Relaxed structures from a DFT study of atomic O adsorbed on bare hexagonal La2O3(0001)

They can include metastable forms and reference structures, such as a clean host or a free molecule. Learned potentials proposed many of the starting structures, and made any amorphous part.

A slab (La36O55), relaxed in r2SCAN+rVV10 with the first 45 atoms held:
91
Lattice="11.7859 0 0 -5.893 10.2069 0 0 0 27" pbc="T T F"
O 1.963 1.134 5
O 5.891 1.134 5
O 9.82 1.134 5
O -0.001 4.536 5
O 3.927 4.536 5
O 7.856 4.536 5
O -1.966 7.938 5
O 1.963 7.938 5
O 5.891 7.938 5
La -0.001 2.267 5.603
La 3.928 2.267 5.603
La 7.856 2.267 5.603
La -1.965 5.67 5.603
La 1.963 5.67 5.603
La 5.892 5.67 5.603
La -3.93 9.072 5.603
La -0.001 9.072 5.603
La 3.928 9.072 5.603
O 3.926 0 7.106
O 7.855 0 7.106
O 11.784 0 7.106
O 1.962 3.402 7.106
O 5.891 3.402 7.106
O 9.819 3.402 7.106
O -0.002 6.805 7.106
O 3.926 6.805 7.106
O 7.855 6.805 7.106
La 1.96 1.131 8.585
La 5.888 1.131 8.585
La 9.817 1.131 8.585
La -0.005 4.533 8.585
La 3.924 4.533 8.585
La 7.853 4.533 8.585
La -1.969 7.936 8.585
La 1.96 7.936 8.585
La 5.888 7.936 8.585
O -0.004 2.265 9.241
O 3.924 2.265 9.241
O 7.853 2.265 9.241
O -1.968 5.668 9.241
O 1.96 5.668 9.241
O 5.889 5.668 9.241
O -3.933 9.07 9.241
O -0.004 9.07 9.241
O 3.924 9.07 9.241
O 1.925 1.152 10.979
O 9.853 1.151 10.979
O -0.005 4.493 10.979
O 3.948 4.547 11.046
O 7.83 4.547 11.046
O 5.888 7.909 11.046
O 5.888 1.105 11.075
O -1.945 7.949 11.075
O 1.937 7.95 11.076
La -0.004 2.265 11.69
La 3.887 2.253 11.688
La 7.891 2.253 11.688
La -1.939 5.642 11.688
La 1.93 5.642 11.688
La 5.889 5.668 11.679
La -3.941 9.108 11.688
La -0.004 9.07 11.698
La 3.932 9.109 11.688
O 3.639 0.16 13.145
O 8.137 0.163 13.145
O -0.003 6.474 13.144
O 2.006 3.427 13.172
O 9.771 3.426 13.173
O 5.889 10.151 13.172
O 5.89 3.329 13.256
O -3.871 6.839 13.254
O 3.863 6.837 13.255
O -0.004 9.07 14.22
La 1.979 1.12 14.715
La 9.799 1.121 14.716
La 5.89 1.285 14.689
La 3.916 4.529 14.693
La 7.862 4.529 14.693
La -0.004 4.556 14.715
La -2.101 7.86 14.688
La 2.093 7.859 14.69
La 5.889 7.947 14.693
O -0.004 2.266 15.222
O 5.889 5.668 15.246
O 3.939 2.291 15.369
O 7.839 2.292 15.371
O -1.997 5.668 15.369
O 1.99 5.668 15.37
O -3.947 9.045 15.37
O 3.94 9.045 15.369
O -0.003 9.071 15.69
